Relaxed surfaces of Ag8K8HfSn7Mg8O32 (P1)

Miller indices refer to the conventional cell with roughly a = 12.3 Å, b = 6.3 Å, c = 10.9 Å, alpha = 90.0°, beta = 89.8°, gamma = 90.0°. A slab's termination, or an adsorbate's site, needn't be the most stable one. Unless it was free, the lattice is the bulk crystal's, which may come from another functional.

A (102) slab (24 Ag, 3 Hf, 24 K, 24 Mg, 96 O and 21 Sn atoms), relaxed in r2SCAN+rVV10 with the first 72 atoms held:
192
Lattice="6.3084 0 0 0.0304 26.875 0 0 0 29.7857" pbc="T T F"
O 0.835 3.015 11.987
O 3.933 3.074 11.974
O 3.927 16.441 11.99
O 0.827 16.532 12.003
O 2.414 7.964 12.781
O 5.51 7.963 12.796
O 2.426 21.393 12.785
O 5.511 21.39 12.796
Mg 0.855 9.245 13.207
Sn 3.916 9.275 13.212
Mg 0.861 22.673 13.216
Sn 3.925 22.708 13.21
Ag 2.393 6.083 13.639
O 2.437 10.641 13.572
O 5.487 10.64 13.62
K 0.821 12.718 13.627
Ag 2.386 19.502 13.629
O 2.438 24.069 13.573
O 5.512 24.064 13.618
K 0.833 26.2 13.626
O 2.425 1.482 13.664
O 5.491 1.485 13.729
Ag 5.553 6.058 13.668
K 3.97 12.838 13.652
O 2.331 14.917 13.67
O 5.58 14.907 13.714
Ag 5.543 19.474 13.652
K 3.983 26.219 13.654
Mg 0.81 2.873 14.073
Hf 4.064 2.871 14.064
Sn 0.751 16.274 14.075
Mg 3.991 16.302 14.072
O 2.404 4.183 14.5
O 5.549 4.167 14.502
O 2.341 17.586 14.487
O 5.555 17.584 14.493
O 4.004 9.047 15.298
O 0.788 9.068 15.277
O 0.796 22.473 15.301
O 4.011 22.515 15.291
Mg 2.349 10.341 15.71
Sn 5.59 10.371 15.714
Mg 2.359 23.775 15.71
Sn 5.617 23.807 15.714
K 2.351 0.379 16.106
Ag 0.8 7.195 16.137
O 0.761 11.735 16.08
O 4.016 11.735 16.115
K 2.37 13.805 16.115
Ag 0.826 20.565 16.145
Ag 3.98 20.61 16.13
O 0.792 25.17 16.068
O 4.05 25.182 16.12
K 5.59 0.499 16.178
O 3.916 2.545 16.154
O 0.864 2.609 16.204
Ag 3.955 7.116 16.156
K 5.517 13.936 16.171
O 0.841 15.983 16.169
O 3.904 16.037 16.206
Sn 2.366 3.947 16.568
Mg 5.547 3.973 16.585
Sn 2.393 17.369 16.575
Mg 5.544 17.406 16.556
O 3.918 5.205 16.991
O 0.818 5.297 17.005
O 0.856 18.654 16.988
O 3.955 18.713 16.975
O 2.416 10.157 17.786
O 5.502 10.154 17.797
O 2.435 23.604 17.782
O 5.532 23.603 17.797
O 2.39 5.733 7.899
O 5.491 5.81 7.874
O 2.397 19.187 7.88
O 5.501 19.263 7.867
K 3.961 10.528 8.077
K 3.954 24.049 8.104
K 0.832 23.848 8.211
K 0.84 10.482 8.258
Mg 0.823 6.883 8.384
Sn 3.92 6.942 8.353
Mg 0.832 20.331 8.367
Sn 3.927 20.387 8.359
O 2.446 8.354 8.49
O 2.458 21.805 8.493
O 5.484 8.405 8.61
O 2.455 12.78 8.642
O 5.471 21.859 8.611
O 2.337 26.197 8.629
Ag 5.526 3.888 8.722
Ag 5.515 17.346 8.73
O 5.563 26.101 8.72
Ag 2.363 3.873 8.761
O 5.512 12.663 8.778
Ag 2.409 17.337 8.769
Sn 0.748 0.48 9.138
Mg 3.95 0.516 9.185
Hf 4.028 13.927 9.161
Mg 0.821 13.967 9.194
O 5.564 1.87 9.365
O 5.536 15.346 9.37
O 2.321 1.897 9.464
O 2.412 15.38 9.49
O 0.784 6.864 10.395
O 3.982 6.906 10.4
O 0.798 20.338 10.369
O 3.996 20.317 10.409
Mg 2.346 8.175 10.721
Sn 5.595 8.218 10.711
Mg 2.356 21.622 10.719
Sn 5.594 21.661 10.709
O 0.79 9.547 11.029
K 2.368 11.546 11.027
O 0.782 22.999 11.036
K 2.395 24.987 11.031
O 4.024 9.557 11.11
O 4.014 22.985 11.109
K 5.526 25.101 11.138
O 0.812 0.336 11.204
O 3.895 0.406 11.226
Ag 0.803 4.946 11.202
Ag 3.965 4.995 11.209
K 5.617 11.655 11.163
O 0.876 13.848 11.234
O 3.952 13.758 11.162
Ag 3.964 18.378 11.228
Ag 0.799 18.451 11.184
Mg 5.528 1.763 11.547
Sn 2.371 1.733 11.58
Sn 2.37 15.203 11.569
Mg 5.561 15.225 11.557
Mg 0.85 11.447 18.209
Sn 3.918 11.462 18.207
Mg 0.873 24.892 18.204
Sn 3.939 24.907 18.206
O 2.427 12.83 18.548
O 2.454 26.28 18.545
Ag 2.382 8.246 18.56
Ag 5.535 8.22 18.605
O 5.512 12.834 18.571
Ag 2.4 21.697 18.564
Ag 5.58 21.674 18.612
O 5.516 26.289 18.57
K 0.819 1.557 18.659
K 3.948 1.658 18.731
O 2.334 3.673 18.684
K 0.83 15.05 18.673
K 3.963 15.017 18.714
O 2.436 17.106 18.677
O 5.561 3.652 18.758
O 5.526 17.094 18.773
Sn 0.747 4.994 19.089
Mg 3.985 5.022 19.059
Hf 4.072 18.439 19.094
Mg 0.821 18.47 19.054
O 2.353 6.327 19.386
O 5.54 6.321 19.415
O 2.404 19.791 19.396
O 5.57 19.773 19.416
O 4.008 11.301 20.311
O 4.032 24.717 20.318
O 0.775 11.332 20.408
O 0.796 24.803 20.375
Mg 2.379 12.696 20.597
Sn 5.588 12.717 20.631
Mg 2.391 26.143 20.591
Sn 5.589 26.162 20.627
Ag 3.967 9.33 21.026
Ag 3.978 22.707 21.036
Ag 0.821 22.829 21.043
O 3.998 0.448 21.134
O 0.768 0.545 21.071
Ag 0.812 9.316 21.059
O 4.033 13.881 21.144
O 0.8 13.978 21.057
O 0.868 4.799 21.183
O 3.907 18.231 21.162
O 3.886 4.852 21.309
O 0.891 18.309 21.33
Sn 2.419 6.269 21.435
Mg 5.51 6.325 21.419
Sn 2.356 19.724 21.436
Mg 5.606 19.784 21.427
K 5.506 2.797 21.579
K 2.407 16.049 21.641
K 5.598 16.236 21.611
K 2.385 2.603 21.666
O 0.845 7.396 21.914
O 3.947 7.476 21.903
O 3.949 20.813 21.941
O 0.845 20.955 21.895

A (102) slab (24 Ag, 3 Hf, 24 K, 24 Mg, 96 O and 21 Sn atoms), relaxed in r2SCAN+rVV10 with the first 72 atoms held:
192
Lattice="6.3084 0 0 0.0304 26.875 0 0 0 29.7884" pbc="T T F"
O 2.404 4.183 12.004
O 5.549 4.167 12.006
O 2.341 17.586 11.991
O 5.555 17.584 11.997
O 4.004 9.047 12.802
O 0.788 9.068 12.781
O 0.796 22.473 12.805
O 4.011 22.515 12.795
Mg 2.349 10.341 13.214
Sn 5.59 10.371 13.218
Mg 2.359 23.775 13.214
Sn 5.617 23.807 13.218
K 2.351 0.379 13.61
Ag 0.8 7.195 13.641
O 0.761 11.735 13.584
O 4.016 11.735 13.619
K 2.37 13.805 13.619
Ag 0.826 20.565 13.649
Ag 3.98 20.61 13.634
O 0.792 25.17 13.572
O 4.05 25.182 13.624
K 5.59 0.499 13.683
O 3.916 2.545 13.658
O 0.864 2.609 13.708
Ag 3.955 7.116 13.66
K 5.517 13.936 13.675
O 0.841 15.983 13.673
O 3.904 16.037 13.71
Sn 2.366 3.947 14.073
Mg 5.547 3.973 14.089
Sn 2.393 17.369 14.079
Mg 5.544 17.406 14.061
O 3.918 5.205 14.495
O 0.818 5.297 14.509
O 0.856 18.654 14.493
O 3.955 18.713 14.479
O 2.416 10.157 15.29
O 5.502 10.154 15.301
O 2.435 23.604 15.286
O 5.532 23.603 15.301
Mg 0.851 11.437 15.721
Sn 3.915 11.473 15.715
Mg 0.876 24.884 15.713
Sn 3.937 24.914 15.718
K 0.812 1.482 16.133
Ag 2.377 8.266 16.134
O 2.429 12.834 16.078
O 5.503 12.829 16.123
K 0.823 14.964 16.132
Ag 2.414 21.722 16.144
O 2.458 26.281 16.077
O 5.508 26.279 16.125
K 3.961 1.602 16.157
O 2.322 3.681 16.176
O 5.571 3.671 16.219
Ag 5.533 8.238 16.157
K 3.974 14.984 16.16
O 2.446 17.121 16.169
O 5.512 17.125 16.235
Ag 5.574 21.697 16.174
Sn 0.741 5.039 16.58
Mg 3.982 5.067 16.577
Mg 0.831 18.512 16.578
Hf 4.085 18.51 16.57
O 5.546 6.348 16.998
O 2.332 6.351 16.992
O 2.425 19.822 17.005
O 5.57 19.806 17.007
O 0.787 11.237 17.806
O 4.002 11.279 17.796
O 0.809 24.707 17.782
O 4.025 24.687 17.803
O 0.804 6.811 7.949
O 4.013 6.934 7.85
O 0.816 20.269 7.898
O 4.022 20.35 7.88
K 5.559 11.712 8.122
K 5.553 25.14 8.122
K 2.374 11.514 8.211
K 2.366 24.943 8.214
Mg 2.368 7.984 8.38
Sn 5.59 8.044 8.364
Mg 2.381 21.419 8.381
Sn 5.595 21.477 8.363
O 0.755 9.455 8.477
O 0.757 22.89 8.49
O 4.046 9.52 8.62
O 0.861 13.866 8.641
O 4.047 22.95 8.615
O 0.825 0.328 8.701
O 3.909 0.41 8.67
Ag 3.977 5.038 8.743
O 3.938 13.766 8.731
Ag 3.972 18.429 8.738
Ag 0.822 4.925 8.772
Ag 0.82 18.415 8.768
Sn 2.348 1.576 9.165
Mg 5.556 1.597 9.182
Sn 2.418 15.028 9.156
Mg 5.519 15.048 9.192
O 0.839 2.944 9.416
O 3.914 3.023 9.436
O 3.915 16.412 9.385
O 0.84 16.442 9.475
O 2.41 7.996 10.38
O 5.525 7.995 10.411
O 2.423 21.424 10.385
O 5.53 21.422 10.412
Mg 0.853 9.289 10.722
Sn 3.92 9.326 10.716
Mg 0.862 22.714 10.732
Sn 3.93 22.761 10.711
O 2.423 10.665 11.039
K 0.804 12.655 11.041
O 2.428 24.094 11.038
O 5.498 10.652 11.114
K 3.977 12.769 11.143
O 5.523 24.077 11.111
K 0.823 26.12 11.089
K 3.996 26.167 11.098
O 2.425 1.468 11.215
O 5.49 1.489 11.248
Ag 2.394 6.102 11.197
Ag 5.555 6.081 11.246
O 2.338 14.904 11.216
O 5.573 14.91 11.239
Ag 2.391 19.522 11.189
Ag 5.547 19.499 11.232
Mg 0.807 2.861 11.594
Hf 4.057 2.888 11.555
Sn 0.752 16.276 11.578
Mg 3.99 16.305 11.583
Mg 2.353 12.544 18.216
Sn 5.608 12.569 18.209
Mg 2.37 25.985 18.214
Sn 5.608 26.005 18.211
O 0.789 13.934 18.547
O 0.752 0.5 18.558
O 3.987 0.5 18.572
K 2.361 2.638 18.647
Ag 0.827 9.307 18.589
Ag 3.972 9.362 18.579
O 4.025 13.95 18.571
K 2.363 16.094 18.634
Ag 3.973 22.738 18.61
Ag 0.827 22.812 18.573
O 0.821 4.726 18.689
O 3.905 4.785 18.729
O 0.875 18.23 18.741
O 3.949 18.176 18.675
K 5.498 2.752 18.758
K 5.615 16.2 18.762
Sn 2.376 6.068 19.091
Mg 5.541 6.107 19.073
Sn 2.392 19.54 19.082
Mg 5.572 19.574 19.086
O 0.846 7.389 19.395
O 3.972 7.455 19.393
O 3.951 20.819 19.415
O 0.831 20.909 19.41
O 5.523 12.418 20.313
O 5.515 25.833 20.313
O 2.445 12.442 20.411
O 2.44 25.868 20.405
Mg 0.806 0.368 20.603
Sn 3.909 0.374 20.635
Mg 0.842 13.808 20.6
Sn 3.943 13.832 20.628
Ag 5.563 10.452 21.018
O 2.424 15.094 21.049
Ag 5.536 23.864 21.032
O 2.389 1.639 21.056
Ag 2.437 10.428 21.08
O 5.499 14.991 21.148
Ag 2.393 23.858 21.065
O 5.465 1.536 21.151
O 2.427 5.907 21.173
O 2.342 19.353 21.194
O 5.477 5.954 21.309
O 5.617 19.395 21.314
Mg 0.823 7.393 21.406
Hf 4.041 7.443 21.396
Mg 3.982 20.854 21.419
Sn 0.775 20.818 21.458
K 0.776 3.823 21.589
K 0.814 17.176 21.6
K 3.994 17.327 21.632
K 3.956 3.809 21.653
O 2.422 8.513 21.914
O 5.581 8.592 21.853
O 2.35 21.945 21.932
O 5.543 22.013 21.914

A (100) slab (8 Ag, 1 Hf, 8 K, 8 Mg, 32 O and 7 Sn atoms), relaxed in r2SCAN+rVV10 with the first 24 atoms held:
64
Lattice="6.3084 0 0 0.0117 10.9287 0 0 0 27.8519" pbc="T T F"
O 3.969 1.411 11.824
O 2.393 4.13 11.831
O 5.489 4.143 11.838
O 0.767 6.859 11.826
O 2.395 9.594 11.841
O 5.481 9.603 11.848
O 0.754 1.403 11.866
O 3.983 6.869 11.853
Ag 3.938 1.411 13.905
Ag 2.372 4.156 13.898
Ag 5.532 4.174 13.933
Ag 0.779 6.891 13.887
Ag 2.356 9.604 13.911
Ag 5.512 9.614 13.946
Ag 0.784 1.407 13.952
Ag 3.934 6.876 13.967
O 0.814 1.409 16.041
O 3.912 1.421 15.981
O 2.383 4.179 15.984
O 5.528 4.175 16
O 0.797 6.92 15.974
O 2.311 9.618 16.01
O 5.525 9.623 16.015
O 3.897 6.871 16.052
K 0.598 1.254 8.021
K 2.55 3.985 8.02
K 0.608 6.726 8.021
K 2.541 9.451 8.024
O 2.366 0.436 9.684
O 0.779 3.163 9.681
O 2.38 5.903 9.677
O 0.776 8.635 9.684
O 5.467 0.497 9.772
O 4.002 3.235 9.763
O 5.466 5.967 9.762
O 3.996 8.695 9.765
Mg 2.333 2.288 10.842
Sn 5.565 2.328 10.788
Mg 0.816 5.019 10.832
Sn 3.901 5.063 10.783
Mg 2.344 7.752 10.842
Sn 5.563 7.793 10.787
Sn 3.902 10.523 10.782
Mg 0.816 10.487 10.852
Mg 0.795 3.264 16.903
Mg 5.517 0.52 17.005
Mg 3.947 8.726 17.019
Sn 2.35 0.504 17.082
Hf 4.044 3.28 17.062
Sn 2.332 5.98 17.052
Mg 5.536 6 17.06
Sn 0.734 8.7 17.073
O 0.822 5.084 18.042
O 2.394 2.333 18.119
O 3.89 5.041 18.145
O 2.31 7.793 18.105
O 0.816 10.518 18.131
O 3.915 10.586 18.139
O 5.458 2.373 18.169
O 5.517 7.848 18.156
K 0.764 3.483 19.806
K 3.868 6.843 19.814
K 5.65 9.665 19.835
K 3.856 1.445 19.889

A (101) slab (16 Ag, 2 Hf, 16 K, 16 Mg, 64 O and 14 Sn atoms), relaxed in r2SCAN+rVV10 with the first 60 atoms held:
128
Lattice="6.3084 0 0 0.021 16.4194 0 0 0 31.9638" pbc="T T F"
O 0.788 13.324 12.53
Sn 5.59 14.698 12.549
O 0.761 16.109 12.482
O 4.016 16.12 12.516
O 4.004 13.311 12.555
Mg 2.349 14.668 12.554
O 2.425 5.607 13.304
Mg 0.81 7.056 13.269
Hf 4.064 7.052 13.262
O 2.404 8.435 13.277
O 5.549 8.42 13.284
O 5.491 5.63 13.365
K 0.802 3.541 13.925
K 3.953 3.568 13.946
Ag 0.8 11.802 13.919
Ag 3.955 11.732 13.961
O 2.408 1.496 14.523
Mg 0.83 0.057 14.608
Sn 3.894 0.089 14.592
O 5.482 1.504 14.567
O 2.416 15.126 14.588
O 5.502 15.126 14.599
Sn 2.366 8.84 15.319
Mg 5.547 8.869 15.327
O 3.918 10.167 15.339
O 0.818 10.258 15.324
O 3.916 7.378 15.352
O 0.864 7.455 15.38
K 2.351 5.3 15.966
K 5.59 5.437 15.998
Ag 2.377 13.582 15.967
Ag 5.533 13.562 15.998
O 3.981 0.538 16.633
Mg 2.328 1.866 16.648
Sn 5.586 1.898 16.642
O 0.761 3.303 16.564
O 4.019 3.331 16.61
O 0.766 0.501 16.655
O 2.322 9.227 17.404
O 5.571 9.231 17.448
Sn 0.741 10.643 17.375
Mg 3.982 10.669 17.364
O 2.332 12.019 17.368
O 5.546 12.018 17.375
K 0.812 7.119 18.032
K 3.961 7.241 18.019
Ag 0.817 15.361 18.04
Ag 3.97 15.399 18.012
O 2.427 5.125 18.612
O 2.405 2.334 18.674
O 5.501 2.338 18.689
Mg 0.845 3.683 18.69
Sn 3.907 3.714 18.686
O 5.478 5.138 18.658
Sn 2.384 12.447 19.423
Mg 5.535 12.477 19.394
O 0.847 13.797 19.426
O 3.945 13.85 19.395
O 0.832 11.004 19.459
O 3.894 11.066 19.477
K 2.333 13.882 7.382
O 4.027 9.735 8.432
O 0.804 12.278 8.36
Ag 5.746 6.656 8.478
O 4.027 12.4 8.452
O 0.786 9.636 8.593
Sn 5.586 10.991 8.635
Mg 2.373 10.881 8.718
O 5.553 4.637 9.117
O 2.318 1.97 9.188
O 2.301 4.7 9.209
O 5.556 1.969 9.29
Sn 0.784 3.293 9.323
Mg 3.937 3.35 9.344
K 3.981 16.359 9.517
K 0.789 16.202 9.626
Ag 3.966 8.254 9.875
Ag 0.887 8.223 10.067
O 2.426 14.314 10.314
Mg 0.853 12.903 10.496
Sn 3.932 12.949 10.48
O 5.494 14.335 10.471
O 2.424 11.563 10.601
O 5.528 11.565 10.601
Sn 2.378 5.204 11.214
Mg 5.525 5.185 11.249
O 3.937 6.626 11.191
O 3.907 3.829 11.345
O 0.823 6.543 11.264
O 0.807 3.754 11.354
K 2.358 1.605 11.866
K 5.498 1.745 11.917
Ag 2.414 10.033 11.967
Ag 5.553 10.022 12.002
Ag 2.377 0.748 19.977
Ag 5.54 0.729 20.004
K 2.363 8.981 20.049
K 5.495 9.119 20.099
O 0.757 6.936 20.606
O 3.974 6.937 20.615
O 3.988 4.123 20.74
O 0.786 4.153 20.711
Mg 2.335 5.539 20.694
Sn 5.575 5.521 20.755
O 2.401 15.627 21.371
O 5.542 15.604 21.356
O 2.425 12.827 21.493
Hf 4.045 14.211 21.508
Mg 0.812 14.253 21.46
O 5.516 12.852 21.689
Ag 4.011 2.449 22.015
Ag 0.764 2.538 21.975
K 0.817 10.848 22.338
K 3.929 10.871 22.455
Mg 0.792 7.392 22.616
Sn 3.946 7.41 22.637
O 2.411 8.746 22.674
O 5.473 6.014 22.755
O 2.399 6.078 22.836
O 5.478 8.743 22.776
Mg 5.602 16.297 23.244
Sn 2.365 16.187 23.332
O 0.847 1.126 23.444
O 3.92 1.007 23.506
Ag 2.398 4.058 23.493
O 3.923 14.763 23.516
O 0.842 14.894 23.608
K 5.637 13.313 24.629
